Relaxed surfaces of Ni6ZnCdB4 (C2/m)

Miller indices refer to the conventional cell with roughly a = 9.5 Å, b = 2.9 Å, c = 17.2 Å, beta = 101.3°. A slab's termination, or an adsorbate's site, needn't be the most stable one. Unless it was free, the lattice is the bulk crystal's, which may come from another functional.

A (001) slab (8 B, 2 Cd, 12 Ni and 2 Zn atoms), relaxed in r2SCAN:
24
Lattice="2.8814 0 0 -1.4407 4.7672 0 0 0 30.6994" pbc="T T F"
Cd 1.441 1.776 7.191
Ni 0 3.444 8.991
Ni 0 0.884 9.249
B 1.441 2.178 9.8
B 1.441 3.936 10.349
Ni 1.441 0.509 11.263
Ni 0 2.649 11.329
B 1.441 3.997 12.204
B 0 0.98 12.797
Ni 1.441 2.276 13.334
Ni 0 4.47 13.637
Zn 0 1.275 15.15
Zn 1.441 3.492 15.549
Ni 1.441 0.297 17.062
Ni 0 2.491 17.365
B 1.441 3.787 17.902
B 0 0.77 18.496
Ni 1.441 2.119 19.371
Ni 0 4.258 19.437
B 0 0.832 20.35
B 0 2.589 20.899
Ni 1.441 3.883 21.451
Ni 1.441 1.323 21.708
Cd 0 2.991 23.508

A (001) slab with H added as an adsorbate (24 B, 6 Cd, 1 H, 36 Ni and 6 Zn atoms), relaxed in r2SCAN with the first 36 atoms held:
73
Lattice="-4.322 4.7672 0 -4.322 -4.7672 0 0 0 30.6994" pbc="T T F"
Cd -5.763 -2.991 5.941
Cd -2.881 -2.991 5.941
Cd -4.322 1.776 5.941
Ni -7.203 -1.323 7.741
Ni -4.322 -1.323 7.741
Ni -1.441 -1.323 7.741
Ni -4.322 -3.883 7.999
Ni -5.763 0.884 7.999
Ni -2.881 0.884 7.999
B -5.763 -2.589 8.55
B -2.881 -2.589 8.55
B -4.322 2.178 8.55
B -5.763 -0.832 9.099
B -2.881 -0.832 9.099
B -4.322 3.936 9.099
Ni -7.203 0.509 10.013
Ni -4.322 0.509 10.013
Ni -1.441 0.509 10.013
Ni -4.322 -2.119 10.079
Ni -5.763 2.649 10.079
Ni -2.881 2.649 10.079
B -5.763 -0.77 10.954
B -2.881 -0.77 10.954
B -4.322 3.997 10.954
B -4.322 -3.787 11.547
B -5.763 0.98 11.547
B -2.881 0.98 11.547
Ni -5.763 -2.491 12.084
Ni -2.881 -2.491 12.084
Ni -4.322 2.276 12.084
Ni -7.203 -0.297 12.387
Ni -4.322 -0.297 12.387
Ni -1.441 -0.297 12.387
Zn -4.322 -3.492 13.9
Zn -5.763 1.275 13.9
Zn -2.881 1.275 13.9
Zn -5.757 -1.278 14.299
Zn -2.881 -1.275 14.301
Zn -4.328 3.489 14.299
Ni -7.203 0.288 15.794
Ni -4.319 0.29 15.827
Ni -1.444 0.29 15.827
Ni -4.311 -2.281 16.117
Ni -5.774 2.486 16.117
Ni -2.881 2.483 16.106
B -5.761 -0.988 16.645
B -4.324 3.779 16.645
B -2.881 -0.985 16.673
B -4.312 -3.998 17.24
B -5.773 0.769 17.24
B -2.881 0.758 17.257
Ni -5.77 -2.651 18.109
Ni -2.881 -2.639 18.145
Ni -7.203 -0.511 18.142
Ni -4.315 2.116 18.109
Ni -4.346 -0.512 18.22
Ni -1.416 -0.512 18.22
B -4.331 -3.917 19.088
B -5.754 0.85 19.088
B -2.881 0.805 19.102
B -2.881 2.561 19.621
B -4.357 -2.151 19.66
B -5.728 2.616 19.66
Ni -5.844 -0.86 20.238
Ni -2.881 -0.902 20.23
Ni -4.24 3.907 20.238
Ni -7.203 1.333 20.468
Ni -4.314 1.324 20.457
Ni -1.449 1.324 20.457
H -7.203 -0.156 21.156
Cd -4.355 -1.845 22.273
Cd -5.73 2.922 22.273
Cd -2.881 2.432 22.451

A (001) slab with H added as an adsorbate (24 B, 6 Cd, 1 H, 36 Ni and 6 Zn atoms), relaxed in r2SCAN with the first 36 atoms held:
73
Lattice="-4.322 4.7672 0 -4.322 -4.7672 0 0 0 30.6994" pbc="T T F"
Cd -5.763 -2.991 5.941
Cd -2.881 -2.991 5.941
Cd -4.322 1.776 5.941
Ni -7.203 -1.323 7.741
Ni -4.322 -1.323 7.741
Ni -1.441 -1.323 7.741
Ni -4.322 -3.883 7.999
Ni -5.763 0.884 7.999
Ni -2.881 0.884 7.999
B -5.763 -2.589 8.55
B -2.881 -2.589 8.55
B -4.322 2.178 8.55
B -5.763 -0.832 9.099
B -2.881 -0.832 9.099
B -4.322 3.936 9.099
Ni -7.203 0.509 10.013
Ni -4.322 0.509 10.013
Ni -1.441 0.509 10.013
Ni -4.322 -2.119 10.079
Ni -5.763 2.649 10.079
Ni -2.881 2.649 10.079
B -5.763 -0.77 10.954
B -2.881 -0.77 10.954
B -4.322 3.997 10.954
B -4.322 -3.787 11.547
B -5.763 0.98 11.547
B -2.881 0.98 11.547
Ni -5.763 -2.491 12.084
Ni -2.881 -2.491 12.084
Ni -4.322 2.276 12.084
Ni -7.203 -0.297 12.387
Ni -4.322 -0.297 12.387
Ni -1.441 -0.297 12.387
Zn -4.322 -3.492 13.9
Zn -5.763 1.275 13.9
Zn -2.881 1.275 13.9
Zn -5.765 -1.28 14.298
Zn -2.879 -1.28 14.298
Zn -4.322 3.49 14.298
Ni -7.19 0.287 15.808
Ni -4.322 0.286 15.812
Ni -1.454 0.287 15.808
Ni -4.322 -2.281 16.107
Ni -5.755 2.483 16.121
Ni -2.889 2.483 16.121
B -4.322 3.776 16.649
B -5.76 -0.986 16.657
B -2.884 -0.986 16.657
B -4.322 -4 17.197
B -5.755 0.763 17.257
B -2.889 0.763 17.257
Ni -5.77 -2.651 18.12
Ni -2.874 -2.651 18.12
Ni -7.211 -0.513 18.182
Ni -4.322 -0.507 18.195
Ni -1.433 -0.513 18.182
Ni -4.322 2.11 18.159
B -4.322 -3.929 18.996
B -5.771 0.834 19.121
B -2.873 0.834 19.121
B -4.322 -2.137 19.629
B -5.776 2.571 19.68
B -2.868 2.571 19.68
Ni -5.771 -0.882 20.204
Ni -2.873 -0.882 20.204
Ni -4.322 3.906 20.238
Ni -7.31 1.309 20.449
Ni -1.335 1.309 20.449
Ni -4.322 1.328 20.523
H -4.322 -4.274 21.31
Cd -5.846 2.843 22.282
Cd -2.798 2.843 22.282
Cd -4.322 -0.875 22.379

A (001) slab with H added as an adsorbate (24 B, 6 Cd, 1 H, 36 Ni and 6 Zn atoms), relaxed in r2SCAN with the first 36 atoms held:
73
Lattice="-4.322 4.7672 0 -4.322 -4.7672 0 0 0 30.6994" pbc="T T F"
Cd -5.763 -2.991 5.941
Cd -2.881 -2.991 5.941
Cd -4.322 1.776 5.941
Ni -7.203 -1.323 7.741
Ni -4.322 -1.323 7.741
Ni -1.441 -1.323 7.741
Ni -4.322 -3.883 7.999
Ni -5.763 0.884 7.999
Ni -2.881 0.884 7.999
B -5.763 -2.589 8.55
B -2.881 -2.589 8.55
B -4.322 2.178 8.55
B -5.763 -0.832 9.099
B -2.881 -0.832 9.099
B -4.322 3.936 9.099
Ni -7.203 0.509 10.013
Ni -4.322 0.509 10.013
Ni -1.441 0.509 10.013
Ni -4.322 -2.119 10.079
Ni -5.763 2.649 10.079
Ni -2.881 2.649 10.079
B -5.763 -0.77 10.954
B -2.881 -0.77 10.954
B -4.322 3.997 10.954
B -4.322 -3.787 11.547
B -5.763 0.98 11.547
B -2.881 0.98 11.547
Ni -5.763 -2.491 12.084
Ni -2.881 -2.491 12.084
Ni -4.322 2.276 12.084
Ni -7.203 -0.297 12.387
Ni -4.322 -0.297 12.387
Ni -1.441 -0.297 12.387
Zn -4.322 -3.492 13.9
Zn -5.763 1.275 13.9
Zn -2.881 1.275 13.9
Zn -5.763 -1.279 14.299
Zn -2.881 -1.279 14.299
Zn -4.322 3.488 14.299
Ni -7.202 0.291 15.809
Ni -4.322 0.289 15.806
Ni -1.442 0.291 15.809
Ni -4.322 -2.28 16.119
Ni -5.76 2.489 16.114
Ni -2.884 2.489 16.114
B -5.763 -0.985 16.656
B -2.881 -0.985 16.656
B -4.322 3.787 16.662
B -4.322 -3.996 17.24
B -5.758 0.772 17.243
B -2.886 0.772 17.243
Ni -5.775 -2.656 18.134
Ni -2.869 -2.656 18.134
Ni -4.322 2.115 18.134
Ni -7.194 -0.5 18.185
Ni -4.322 -0.51 18.169
Ni -1.45 -0.5 18.185
B -4.322 -3.938 19.077
B -5.758 0.814 19.102
B -2.886 0.814 19.102
B -4.322 -2.213 19.731
B -5.769 2.554 19.716
B -2.875 2.554 19.716
Ni -5.754 -0.92 20.176
Ni -2.89 -0.92 20.176
Ni -4.322 3.84 20.16
Ni -4.322 1.286 20.443
Ni -7.205 1.296 20.46
Ni -1.439 1.296 20.46
Cd -4.322 -1.726 22.286
Cd -7.186 -0.701 22.311
Cd -1.459 -0.701 22.311
H -4.322 -1.685 23.998

A (001) slab (24 B, 6 Cd, 36 Ni and 6 Zn atoms), relaxed in r2SCAN with the first 36 atoms held:
72
Lattice="-4.322 4.7672 0 -4.322 -4.7672 0 0 0 30.6994" pbc="T T F"
Cd -5.763 -2.991 5.941
Cd -2.881 -2.991 5.941
Cd -4.322 1.776 5.941
Ni -7.203 -1.323 7.741
Ni -4.322 -1.323 7.741
Ni -1.441 -1.323 7.741
Ni -4.322 -3.883 7.999
Ni -5.763 0.884 7.999
Ni -2.881 0.884 7.999
B -5.763 -2.589 8.55
B -2.881 -2.589 8.55
B -4.322 2.178 8.55
B -5.763 -0.832 9.099
B -2.881 -0.832 9.099
B -4.322 3.936 9.099
Ni -7.203 0.509 10.013
Ni -4.322 0.509 10.013
Ni -1.441 0.509 10.013
Ni -4.322 -2.119 10.079
Ni -5.763 2.649 10.079
Ni -2.881 2.649 10.079
B -5.763 -0.77 10.954
B -2.881 -0.77 10.954
B -4.322 3.997 10.954
B -4.322 -3.787 11.547
B -5.763 0.98 11.547
B -2.881 0.98 11.547
Ni -5.763 -2.491 12.084
Ni -2.881 -2.491 12.084
Ni -4.322 2.276 12.084
Ni -7.203 -0.297 12.387
Ni -4.322 -0.297 12.387
Ni -1.441 -0.297 12.387
Zn -4.322 -3.492 13.9
Zn -5.763 1.275 13.9
Zn -2.881 1.275 13.9
Zn -5.763 -1.277 14.298
Zn -2.881 -1.278 14.298
Zn -4.322 3.49 14.298
Ni -7.203 0.291 15.812
Ni -4.322 0.29 15.811
Ni -1.441 0.29 15.811
Ni -4.322 -2.283 16.115
Ni -5.762 2.484 16.115
Ni -2.881 2.484 16.115
B -5.763 -0.988 16.652
B -2.881 -0.988 16.652
B -4.322 3.78 16.652
B -4.322 -4.006 17.246
B -5.762 0.761 17.246
B -2.881 0.761 17.246
Ni -5.763 -2.659 18.121
Ni -2.881 -2.659 18.121
Ni -4.322 2.108 18.121
Ni -7.203 -0.519 18.185
Ni -4.322 -0.519 18.184
Ni -1.441 -0.519 18.184
B -4.322 -3.947 19.101
B -5.763 0.82 19.101
B -2.881 0.82 19.101
B -4.322 -2.189 19.651
B -5.763 2.578 19.651
B -2.881 2.579 19.651
Ni -5.762 -0.896 20.198
Ni -2.881 -0.897 20.198
Ni -4.322 3.871 20.198
Ni -7.203 1.311 20.459
Ni -4.322 1.311 20.459
Ni -1.441 1.311 20.459
Cd -4.322 -1.793 22.261
Cd -5.762 2.974 22.261
Cd -2.881 2.975 22.261

A (001) slab with CH3 added as an adsorbate (24 B, 1 C, 6 Cd, 3 H, 36 Ni and 6 Zn atoms), relaxed in r2SCAN with the first 36 atoms held:
76
Lattice="-4.322 4.7672 0 -4.322 -4.7672 0 0 0 30.6994" pbc="T T F"
Cd -5.763 -2.991 5.941
Cd -2.881 -2.991 5.941
Cd -4.322 1.776 5.941
Ni -7.203 -1.323 7.741
Ni -4.322 -1.323 7.741
Ni -1.441 -1.323 7.741
Ni -4.322 -3.883 7.999
Ni -5.763 0.884 7.999
Ni -2.881 0.884 7.999
B -5.763 -2.589 8.55
B -2.881 -2.589 8.55
B -4.322 2.178 8.55
B -5.763 -0.832 9.099
B -2.881 -0.832 9.099
B -4.322 3.936 9.099
Ni -7.203 0.509 10.013
Ni -4.322 0.509 10.013
Ni -1.441 0.509 10.013
Ni -4.322 -2.119 10.079
Ni -5.763 2.649 10.079
Ni -2.881 2.649 10.079
B -5.763 -0.77 10.954
B -2.881 -0.77 10.954
B -4.322 3.997 10.954
B -4.322 -3.787 11.547
B -5.763 0.98 11.547
B -2.881 0.98 11.547
Ni -5.763 -2.491 12.084
Ni -2.881 -2.491 12.084
Ni -4.322 2.276 12.084
Ni -7.203 -0.297 12.387
Ni -4.322 -0.297 12.387
Ni -1.441 -0.297 12.387
Zn -4.322 -3.492 13.9
Zn -5.763 1.275 13.9
Zn -2.881 1.275 13.9
Zn -5.763 -1.28 14.298
Zn -2.875 -1.278 14.3
Zn -4.329 3.489 14.3
Ni -7.204 0.29 15.801
Ni -4.321 0.29 15.801
Ni -1.441 0.295 15.822
Ni -4.313 -2.28 16.113
Ni -5.763 2.489 16.13
Ni -2.891 2.487 16.113
B -5.763 -0.989 16.649
B -2.877 -0.979 16.656
B -4.326 3.789 16.656
B -4.322 -3.994 17.246
B -5.763 0.763 17.236
B -2.881 0.773 17.246
Ni -5.763 -2.654 18.12
Ni -2.892 -2.652 18.15
Ni -4.312 2.115 18.15
Ni -7.215 -0.504 18.156
Ni -4.31 -0.504 18.156
Ni -1.441 -0.506 18.217
B -4.317 -3.946 19.11
B -5.763 0.826 19.078
B -2.886 0.821 19.11
B -5.763 2.581 19.642
B -4.329 -2.215 19.722
B -2.875 2.552 19.722
Ni -5.763 -0.922 20.105
Ni -2.904 -0.904 20.203
Ni -4.3 3.863 20.203
Ni -1.441 1.284 20.443
Ni -7.175 1.302 20.479
Ni -4.35 1.302 20.479
Cd -5.763 3.026 22.223
Cd -7.198 -0.88 22.315
Cd -4.328 -0.88 22.315
C -5.763 -1.181 24.231
H -5.763 -2.244 24.47
H -6.62 -0.715 24.729
H -4.906 -0.715 24.729

A (001) slab with CH3 added as an adsorbate (24 B, 1 C, 6 Cd, 3 H, 36 Ni and 6 Zn atoms), relaxed in r2SCAN with the first 36 atoms held:
76
Lattice="-4.322 4.7672 0 -4.322 -4.7672 0 0 0 30.6994" pbc="T T F"
Cd -5.763 -2.991 5.941
Cd -2.881 -2.991 5.941
Cd -4.322 1.776 5.941
Ni -7.203 -1.323 7.741
Ni -4.322 -1.323 7.741
Ni -1.441 -1.323 7.741
Ni -4.322 -3.883 7.999
Ni -5.763 0.884 7.999
Ni -2.881 0.884 7.999
B -5.763 -2.589 8.55
B -2.881 -2.589 8.55
B -4.322 2.178 8.55
B -5.763 -0.832 9.099
B -2.881 -0.832 9.099
B -4.322 3.936 9.099
Ni -7.203 0.509 10.013
Ni -4.322 0.509 10.013
Ni -1.441 0.509 10.013
Ni -4.322 -2.119 10.079
Ni -5.763 2.649 10.079
Ni -2.881 2.649 10.079
B -5.763 -0.77 10.954
B -2.881 -0.77 10.954
B -4.322 3.997 10.954
B -4.322 -3.787 11.547
B -5.763 0.98 11.547
B -2.881 0.98 11.547
Ni -5.763 -2.491 12.084
Ni -2.881 -2.491 12.084
Ni -4.322 2.276 12.084
Ni -7.203 -0.297 12.387
Ni -4.322 -0.297 12.387
Ni -1.441 -0.297 12.387
Zn -4.322 -3.492 13.9
Zn -5.763 1.275 13.9
Zn -2.881 1.275 13.9
Zn -5.764 -1.28 14.297
Zn -2.876 -1.279 14.299
Zn -4.324 3.488 14.302
Ni -7.202 0.289 15.811
Ni -4.322 0.289 15.8
Ni -1.44 0.292 15.808
Ni -4.32 -2.285 16.112
Ni -5.763 2.486 16.127
Ni -2.882 2.487 16.115
B -2.884 -0.983 16.65
B -5.761 -0.99 16.653
B -4.32 3.786 16.661
B -4.327 -4.003 17.249
B -5.758 0.764 17.235
B -2.88 0.771 17.243
Ni -2.9 -2.66 18.142
Ni -5.76 -2.65 18.132
Ni -4.305 2.112 18.138
Ni -7.189 -0.505 18.187
Ni -4.319 -0.503 18.159
Ni -1.46 -0.515 18.18
B -4.327 -3.949 19.1
B -5.763 0.814 19.079
B -2.872 0.813 19.107
B -5.779 2.572 19.62
B -2.858 2.563 19.715
B -4.321 -2.227 19.753
Ni -5.729 -0.921 20.183
Ni -2.903 -0.919 20.19
Ni -4.333 3.846 20.152
Ni -4.33 1.293 20.444
Ni -1.446 1.277 20.45
Ni -7.177 1.298 20.478
Cd -5.735 2.931 22.196
Cd -7.291 -0.734 22.291
Cd -4.256 -0.643 22.423
C -4.266 -0.851 24.595
H -4.488 -1.884 24.862
H -3.288 -0.579 24.992
H -5.017 -0.195 25.034

A (001) slab (24 B, 6 Cd, 36 Ni and 6 Zn atoms), relaxed in r2SCAN with the first 36 atoms held:
72
Lattice="-4.322 4.7672 0 -4.322 -4.7672 0 0 0 30.6994" pbc="T T F"
Cd -5.763 -2.991 5.941
Cd -2.881 -2.991 5.941
Cd -4.322 1.776 5.941
Ni -7.203 -1.323 7.741
Ni -4.322 -1.323 7.741
Ni -1.441 -1.323 7.741
Ni -4.322 -3.883 7.999
Ni -5.763 0.884 7.999
Ni -2.881 0.884 7.999
B -5.763 -2.589 8.55
B -2.881 -2.589 8.55
B -4.322 2.178 8.55
B -5.763 -0.832 9.099
B -2.881 -0.832 9.099
B -4.322 3.936 9.099
Ni -7.203 0.509 10.013
Ni -4.322 0.509 10.013
Ni -1.441 0.509 10.013
Ni -4.322 -2.119 10.079
Ni -5.763 2.649 10.079
Ni -2.881 2.649 10.079
B -5.763 -0.77 10.954
B -2.881 -0.77 10.954
B -4.322 3.997 10.954
B -4.322 -3.787 11.547
B -5.763 0.98 11.547
B -2.881 0.98 11.547
Ni -5.763 -2.491 12.084
Ni -2.881 -2.491 12.084
Ni -4.322 2.276 12.084
Ni -7.203 -0.297 12.387
Ni -4.322 -0.297 12.387
Ni -1.441 -0.297 12.387
Zn -4.322 -3.492 13.9
Zn -5.763 1.275 13.9
Zn -2.881 1.275 13.9
Zn -5.764 -1.279 14.299
Zn -2.88 -1.278 14.3
Zn -4.325 3.49 14.3
Ni -7.204 0.291 15.809
Ni -4.323 0.29 15.809
Ni -1.442 0.292 15.812
Ni -4.322 -2.281 16.112
Ni -5.764 2.487 16.122
Ni -2.884 2.486 16.112
B -5.764 -0.99 16.658
B -2.884 -0.985 16.657
B -4.322 3.782 16.657
B -4.325 -3.999 17.247
B -5.764 0.763 17.241
B -2.881 0.767 17.248
Ni -5.765 -2.659 18.123
Ni -2.895 -2.661 18.129
Ni -4.311 2.106 18.13
Ni -7.207 -0.509 18.182
Ni -4.322 -0.51 18.184
Ni -1.442 -0.517 18.184
B -4.325 -3.949 19.106
B -5.765 0.818 19.082
B -2.882 0.818 19.106
B -4.325 -2.214 19.725
B -5.764 2.563 19.655
B -2.883 2.55 19.728
Ni -5.767 -0.921 20.172
Ni -2.881 -0.911 20.187
Ni -4.325 3.856 20.187
Ni -1.441 1.285 20.445
Ni -7.189 1.301 20.466
Ni -4.342 1.299 20.467
Cd -4.305 -0.831 22.349
Cd -5.764 3.057 22.259
Cd -7.231 -0.794 22.352
